Relaxed surfaces of SbTlO3 (P-31c)

Miller indices refer to the conventional cell with roughly a = 5.3 Å, c = 14.3 Å. A slab's termination, or an adsorbate's site, needn't be the most stable one. Unless it was free, the lattice is the bulk crystal's, which may come from another functional.

A (0001) slab (12 O, 4 Sb and 4 Tl atoms), relaxed in r2SCAN:
20
Lattice="5.3309 0 0 -2.6654 4.6167 0 0 0 27.1042" pbc="T T F"
Tl 0 3.078 7.199
O 3.679 0.216 8.729
O 1.013 1.323 8.729
O 3.305 3.078 8.729
Sb 0 0 9.835
Sb 2.665 1.539 9.834
O 1.65 0.22 10.942
O 4.315 1.319 10.942
O 2.031 3.078 10.942
Tl 0 3.078 12.47
Tl 2.665 1.539 14.634
O 0.634 1.539 16.162
O -1.65 3.298 16.162
O 1.016 4.396 16.162
Sb 0 0 17.269
Sb 0 3.078 17.27
O -0.639 1.539 18.375
O 1.653 3.294 18.375
O -1.013 4.401 18.375
Tl 2.665 1.539 19.905
